Relaxed structures: amorphous Hf67Al27Zr6 oxide

A learned potential made each cell by melting and quenching, and DFT then relaxed it at 0 K.

A cell of the glass, with its volume free (Al10Hf24O67Zr2), relaxed in r2SCAN+rVV10:
103
Lattice="10.6996 0 0 0 10.6996 0 0 0 10.6996" pbc="T T T"
O 5.3 7.716 0.027
O 9.065 0.282 0.121
Al 5.429 5.875 0.28
O 7.286 6.287 0.501
O 8.803 4.365 0.585
O 3.361 9.826 0.746
O 1.767 0.978 0.877
O 5.139 1.262 0.883
Al 6.055 2.809 0.937
O 0.49 9.115 1.109
O 2.463 7.219 1.173
O 2.063 4.677 1.529
Hf 6.753 8.15 1.465
O 8.818 8.159 1.625
O 6.733 10.137 1.632
Hf 1.334 2.67 1.748
O 10.69 6.25 1.652
Al 1.776 10.162 1.819
O 9.91 2.255 1.966
O 5.072 5.524 1.999
Hf 8.741 5.898 2.072
Al 3.696 4.49 2.171
Hf 4.768 10.434 2.338
O 6.788 2.922 2.597
O 5.084 8.407 2.632
O 3.269 2.903 2.784
Hf 1.648 6.427 2.825
Al 8.582 2.851 2.949
O 7.065 6.735 2.975
Hf 10.147 8.749 3.087
O 0.455 10.547 3.107
O 2.929 10.203 3.243
O 8.934 4.472 3.457
O 3.344 5.401 3.708
Hf 5.187 6.733 3.8
O 5.395 0.611 3.934
O 0.952 2.371 3.862
O 1.23 8.097 3.866
O 9.402 7.035 4.1
O 0.882 5.009 4.189
O 8.519 1.845 4.374
O 9.158 9.734 4.436
Hf 6.176 2.249 4.571
Hf 2.341 3.618 4.577
Hf 10.294 0.807 4.654
O 3.72 7.839 4.852
O 6.504 8.105 5.09
Hf 2.421 9.387 5.052
O 4.401 2.994 5.313
Hf 9.784 5.133 5.284
Al 8.224 7.727 5.366
O 1.368 0.374 5.766
O 7.192 3.606 5.831
O 5.241 6.016 5.798
O 8.12 6.045 6.111
O 6.668 1.252 6.277
O 4.103 9.892 6.31
O 10.023 3.397 6.387
Hf 4.986 8.013 6.449
O 2.159 3.334 6.556
O 0.267 6.041 6.568
O 9.58 0.561 6.654
O 9.076 8.409 6.792
O 1.359 8.729 6.804
Al 3.848 2.994 7
Hf 6.497 5.046 7.036
Hf 8.367 2.315 7.108
Zr 5.488 0.185 7.478
O 6.536 9.034 7.558
Al 8.651 9.961 7.554
Hf 0.067 7.485 7.808
Hf 1.053 10.606 7.75
O 4.781 4.158 7.928
O 4.112 1.585 8.016
Hf 0.694 3.414 8.124
O 7.806 3.98 8.304
O 7.606 0.514 8.413
O 4.429 7.883 8.408
O 6.735 6.414 8.622
O 1.574 1.616 8.66
O 9.728 2.296 8.7
O 10.166 9.68 8.663
O 2.238 4.459 8.897
O 10.459 5.115 9.044
Al 6.167 8.076 9.092
O 2.416 9.895 9.082
O 1.48 7.285 9.357
Al 3.96 4.176 9.545
O 9.424 7.321 9.485
O 5.177 10.487 9.491
Zr 8.449 5.485 9.567
Hf 3.306 0.909 10.024
Hf 3.2 8.153 10.126
O 7.45 8.935 10.127
O 3.735 5.813 10.252
Hf 1.403 5.505 10.408
Hf 6.922 0.266 10.469
O 3.363 2.837 10.544
O 5.574 4.138 10.593
Hf 9.624 9.056 10.572
O 7.399 2.215 10.694
Hf 9.421 2.359 10.672
O 0.54 3.375 10.692

A cell of the glass, with its volume free (Al10Hf24O67Zr2), relaxed in r2SCAN+rVV10:
103
Lattice="10.6372 0 0 0 10.6372 0 0 0 10.6372" pbc="T T T"
O 3.201 1.647 0.029
O 7.194 7.784 0.031
Al 5.513 4.425 0.111
Hf 1.095 8.191 0.326
Hf 3.856 10.444 0.308
O 1.568 6.042 0.378
O 4.774 5.929 0.501
Hf 8.585 5.728 0.587
O 7.472 10.112 0.972
O 9.886 7.267 1.061
Al 1.909 2.845 1.173
Hf 7.291 1.436 1.431
O 3.458 3.942 1.445
O 5.034 8.748 1.447
O 5.262 1 1.461
O 0.392 1.794 1.483
O 6.191 3.448 1.496
O 0.253 9.613 1.564
O 2.914 9.987 2
O 8.588 4.206 2.147
Hf 2.442 5.561 2.136
Hf 7.04 8.415 2.135
O 7.225 6.325 2.179
O 0.99 4.106 2.255
O 1.788 7.656 2.276
Al 3.531 8.401 2.514
O 2.645 1.894 2.647
Hf 4.541 2.625 2.617
Hf 1.241 0.392 2.669
O 4.07 6.723 2.795
Hf 10.065 2.991 2.911
Al 6.951 4.686 2.972
Hf 10.392 8.115 2.952
O 8.418 1.475 3.067
O 8.696 9.165 3.168
O 9.739 6.436 3.697
O 5.299 4.306 3.777
O 6.276 8.793 3.965
O 0.091 1.32 4.104
O 5.073 1.557 4.192
O 0.681 9.487 4.202
O 2.303 5.605 4.26
O 3.64 8.754 4.289
Hf 9.069 0.031 4.645
O 7.6 4.555 4.689
Hf 4.032 6.696 4.773
O 10.339 3.762 4.86
Hf 5.187 10.296 4.861
Hf 9.348 5.43 5.249
O 5.966 6.513 5.241
O 3.228 0.384 5.292
O 7.167 0.15 5.356
O 2.079 3.119 5.611
Al 6.006 4.698 5.623
Zr 2.063 9.472 5.755
O 9.039 8.87 5.866
Hf 7.113 8.055 6.022
O 9.064 1.558 6.056
Zr 3.884 2.252 6.081
O 5.823 3.024 6.232
O 4.024 4.935 6.222
Hf 1.835 5.093 6.196
O 2.698 7.356 6.224
Hf 0.282 2.356 6.405
O 0.179 6.361 6.415
O 5.365 8.926 6.478
O 1.011 0.496 6.578
O 8.266 6.398 6.669
O 5.215 0.746 6.862
Hf 7.207 1.697 6.871
O 0.835 8.82 7.331
O 0.476 4.069 7.514
O 6.197 5.185 7.457
Hf 9.706 7.707 7.668
O 3.14 9.602 7.744
Al 4.855 9.962 7.809
O 3.041 2.105 7.861
O 8.206 3.385 8.013
Al 4.497 5.255 7.99
O 7.577 8.367 8.017
O 2.528 5.514 8.181
Al 7.72 5.129 8.31
Hf 2.58 7.676 8.256
O 7.357 0.538 8.422
O 4.56 7.011 8.44
O 10.406 1.722 8.524
Hf 0.665 10.57 8.527
O 9.158 6.119 9.009
O 0.732 7.267 9.109
O 9.723 9.42 9.157
O 4.555 3.943 9.305
Al 9.214 2.742 9.376
Al 3.154 2.845 9.39
Hf 0.686 5.12 9.375
O 5.313 9.75 9.513
Hf 7.745 9.653 9.584
O 7.063 5 10.039
O 1.705 3.527 10.106
O 1.754 10.108 10.087
O 9.782 4.154 10.346
Hf 5.176 7.562 10.288
O 3.156 8.191 10.329
O 8.303 1.843 10.528

A cell of the glass, with its volume free (Al10Hf24O67Zr2), relaxed in r2SCAN+rVV10:
103
Lattice="10.5312 0 0 0 10.5312 0 0 0 10.5312" pbc="T T T"
O 7.154 6.814 0.14
Al 8.975 6.823 0.097
O 3.405 3.188 0.167
Hf 1.687 7.854 0.391
Hf 4.584 9.798 0.468
O 2.53 9.823 0.648
Hf 8.345 9.954 0.608
Hf 0.484 2.081 0.733
O 1.015 4.058 0.844
O 8.66 5.09 0.786
O 2.872 6.003 0.816
Hf 5.198 3.02 0.958
O 5.582 4.979 1.072
O 10.509 6.677 1.194
O 5.05 7.523 1.533
O 6.543 9.988 1.562
O 0.339 9.199 1.656
O 9.493 2.866 1.918
O 8.318 8.052 2.006
O 4.057 0.246 2.185
Hf 10.137 4.789 2.177
Hf 6.79 6.511 2.22
O 2.38 7.99 2.387
O 1.015 1.263 2.471
O 8.822 0.205 2.566
Zr 3.61 6.437 2.664
Hf 2.112 10.055 2.679
O 4.881 2.69 2.927
Hf 10.229 7.876 2.994
O 8.377 5.56 3.268
O 2.777 4.768 3.506
Hf 7.383 9.55 3.529
Hf 9.664 1.702 3.618
Al 4.572 1.026 3.659
O 5.309 5.523 3.739
O 0.597 6.2 3.85
O 6.3 7.847 3.853
O 10.335 3.82 4.155
O 6.041 0.288 4.293
O 8.016 2.64 4.344
O 0.926 8.963 4.331
O 3.179 0.127 4.424
O 8.942 8.496 4.458
Hf 4.252 3.839 4.63
O 3.471 7.279 4.623
Al 1.339 4.682 4.667
Hf 8.257 4.546 4.982
O 0.371 0.988 5.12
O 8.35 0.28 5.241
O 2.284 3.237 5.223
O 4.694 1.937 5.354
Hf 5.292 7.038 5.496
Hf 10.023 9.71 5.711
Hf 6.815 1.642 5.765
O 6.413 3.711 5.832
O 7.146 6.103 5.768
Hf 1.785 7.551 5.759
Al 1.367 2.063 6.127
Hf 3.915 0.038 6.317
O 4.259 5.14 6.319
O 5.208 8.874 6.307
O 1.504 5.478 6.354
O 9.316 5.048 6.615
O 2.287 9.35 6.613
O 10.527 7.924 6.742
O 2.664 1.432 7.084
O 0.097 2.678 7.187
O 5.873 0.523 7.29
O 3.079 7.226 7.36
Hf 8.088 6.472 7.54
O 8.247 8.491 7.545
O 7.754 2.125 7.65
Hf 5.67 4.437 7.663
Al 2.887 5.493 7.742
O 10.061 10.323 7.685
O 6.056 6.951 7.892
Hf 6.435 9.192 7.996
Zr 0.226 4.625 8.091
O 5.07 2.722 8.308
Al 2.753 8.735 8.335
O 2.292 3.78 8.429
Al 10.063 8.633 8.403
Hf 9.493 1.51 8.5
O 3.748 10.23 8.565
O 7.331 4.842 8.68
Al 6.394 1.558 8.941
Hf 3.181 1.799 8.996
O 4.284 5.288 8.97
O 9.542 6.259 8.957
O 1.153 8.63 9.111
O 1.573 5.866 9.154
O 7.486 0.129 9.279
O 9.662 3.41 9.448
O 1.308 1.527 9.553
O 5.863 8.746 9.785
O 3.537 8.001 9.875
O 9.208 8.521 10.007
Al 8.107 4.014 10.061
Hf 5.198 6.756 10.091
O 4.97 1.164 10.248
Al 2.396 4.65 10.273
O 6.939 2.736 10.357
O 9.516 0.951 10.495

A cell of the glass, with its volume free (Al8Hf23O64Zr3), relaxed in r2SCAN+rVV10:
98
Lattice="10.3381 0 0 0 10.3381 0 0 0 10.3381" pbc="T T T"
Hf 1.279 7.023 0.013
Hf 4.417 1.736 0.062
Hf 7.052 9.14 0.127
O 5.921 0.463 0.21
O 3.535 3.588 0.21
O 7.875 7.285 0.192
O 5.979 3.129 0.441
O 1.011 2.533 0.632
O 2.696 8.46 0.605
Al 1.961 4.21 0.727
Hf 4.33 7.064 0.848
O 5.462 5.491 1.137
O 0.473 9.999 1.085
O 8.589 2.036 1.2
O 2.515 5.974 1.308
O 7.94 4.599 1.49
O 5.75 8.278 1.654
O 0.518 4.589 1.847
O 0.149 7.408 1.751
O 8.126 9.782 1.786
Hf 2.305 0.062 1.969
Al 9.683 9.036 2.043
O 3.895 1.327 2.065
Al 6.247 4.306 2.218
Zr 10.167 2.635 2.34
Hf 9.243 5.743 2.445
Al 7.577 1.081 2.479
O 4.554 3.814 2.955
O 1.119 1.215 3.093
O 6.8 2.785 3.11
O 4.065 6.861 3.23
O 8.135 7.27 3.201
O 6.138 0.29 3.302
O 2.73 9.13 3.424
Hf 6.074 7.666 3.521
Hf 1.966 7.186 3.575
O 8.901 1.477 3.701
Hf 4.922 1.978 3.727
O 6.236 5.615 3.773
O 10.119 9.226 3.769
O 9.348 4.115 3.864
O 0.048 6.42 4.219
O 2.341 5.293 4.316
Zr 4.352 5.063 4.505
Hf 0.047 0.635 4.959
Hf 9.021 7.953 4.982
O 7.276 8.855 4.96
O 4.967 8.557 5.095
Al 6.013 10.186 5.07
O 4.206 0.605 5.192
O 0.979 2.581 5.166
Hf 8.085 3.011 5.165
O 6.498 1.664 5.306
Hf 0.657 4.68 5.337
Al 3.205 9.336 5.333
O 4.098 3.067 5.453
O 1.944 7.925 5.461
O 1.818 0.175 5.806
O 8.966 1.504 6.236
O 6.617 3.952 6.236
O 9.694 9.472 6.366
Hf 2.516 1.95 6.482
O 9.458 4.047 6.533
O 4.397 5.86 6.483
O 9.182 7.058 6.75
O 2.033 3.915 6.935
O 6.235 10.291 6.927
O 1.081 5.971 6.951
Zr 5.526 2.14 7.079
O 3.707 9.068 7.107
O 6.666 6.646 7.236
Hf 0.659 7.988 7.309
Hf 5.632 8.354 7.327
Al 5.894 5.074 7.389
Hf 8.176 0.32 7.732
Hf 2.935 5.523 7.863
O 1.299 1.94 8.117
O 4.693 3.869 8.137
O 4.003 1.25 8.206
Hf 0.242 3.783 8.212
O 7.032 2.01 8.388
O 7.416 8.741 8.374
O 1.171 9.654 8.536
O 2.323 7.44 8.568
Hf 8.219 6.602 8.708
O 9.417 2.318 8.991
O 6.735 4.929 9.043
Hf 3.15 9.416 8.977
O 10.113 7.389 9.094
O 9.192 4.827 9.296
O 4.189 6.004 9.403
O 5.012 8.461 9.36
O 1.495 5.008 9.478
O 8.911 10.254 9.52
Hf 0.423 0.872 9.704
Hf 7.898 3.341 9.969
Al 5.069 4.529 9.958
O 2.678 0.596 10.296

A cell of the glass, with its volume free (Al10Hf24O67Zr2), relaxed in r2SCAN+rVV10:
103
Lattice="10.6902 0 0 0 10.6902 0 0 0 10.6902" pbc="T T T"
O 0.444 7.62 0.01
O 5.7 7.939 0.068
O 1.793 2.929 0.225
O 9.326 3.048 0.529
O 1.548 10.616 0.535
O 9.603 10.561 0.725
O 4.102 1.115 0.926
Hf 5.378 2.725 0.863
Al 6.858 9.092 0.879
O 4.378 5.771 1.039
Hf 6.59 6.075 0.967
O 8.079 7.779 1.046
Hf 2.547 4.752 1.347
O 0.335 5.044 1.466
Hf 9.939 6.837 1.462
O 4.136 9.543 1.527
O 8.429 5.377 1.605
Hf 2.088 1.697 1.807
Hf 3.862 7.594 1.77
O 7.693 1.847 1.883
Al 8.329 3.611 2.036
O 6.422 4.115 1.992
O 3.863 3.367 2.135
O 2.175 6.572 2.283
O 6.426 10.081 2.311
Al 10.27 10.318 2.346
O 0.126 8.654 2.417
Al 4.639 0.213 2.48
O 5.798 7.291 2.588
O 1.641 3.414 2.835
O 0.478 1.055 2.922
O 5.543 1.635 3.02
Al 7.16 0.758 3.192
O 3.096 0.683 3.328
O 9.318 3.289 3.52
O 9.019 0.118 3.587
O 10.243 6.395 3.556
O 3.214 8.453 3.651
Hf 5.012 3.495 3.913
Hf 1.285 7.662 3.938
Hf 0.469 4.525 4.033
Al 10.023 1.713 4.296
O 4.638 5.42 4.447
O 7.548 5.581 4.496
Zr 6.053 6.93 4.5
O 7.05 0.273 4.918
O 1.821 5.859 4.87
O 7.622 8.185 4.935
O 10.159 8.589 4.926
O 6.626 2.906 4.985
Al 8.449 9.754 5.002
Hf 2.273 1.457 5.11
O 0.639 2.732 5.117
O 3.616 2.902 5.082
Al 3.487 8.943 5.335
Hf 9.15 6.803 5.371
O 0.487 0.341 5.683
O 9.949 4.889 5.664
Hf 8.111 4.094 5.815
O 4.651 7.728 5.803
O 1.876 8.432 5.81
O 8.977 1.994 5.861
O 3.61 10.597 5.885
Al 7.144 1.584 6.163
Hf 3.693 5.844 6.371
O 8.885 10.005 6.702
Hf 0.228 9.177 6.826
O 5.349 5.084 6.999
O 7.959 5.798 6.981
O 2.183 1.842 7.141
O 9.871 7.389 7.167
Zr 10.605 1.627 7.346
O 6.28 0.582 7.385
O 7.341 3.081 7.407
Hf 4.211 0.749 7.645
O 2.503 4.975 7.702
O 4.524 2.706 7.805
O 6.783 8.186 8.247
O 3.949 7.043 8.252
Hf 7.657 10.054 8.335
O 0.425 10.664 8.331
O 1.273 8.461 8.453
O 0.462 3.124 8.627
Hf 5.958 3.973 8.557
Hf 8.421 6.851 8.596
O 8.883 1.094 8.739
Hf 2.657 3.188 8.822
O 4.525 9.71 8.809
Al 5.188 8.051 9.007
Hf 2.182 6.9 9.203
O 9.119 8.812 9.169
O 3.121 1.122 9.288
O 6.805 5.616 9.672
O 9.618 5.744 9.747
Hf 0.127 9.475 10.045
O 6.729 2.57 10.065
O 4.361 3.704 10.081
O 1.894 5.148 10.115
Hf 10.665 4.185 10.316
O 7.086 10.375 10.332
Hf 3.373 10.192 10.471
Hf 8.322 1.369 10.632
O 3.062 8.079 10.556
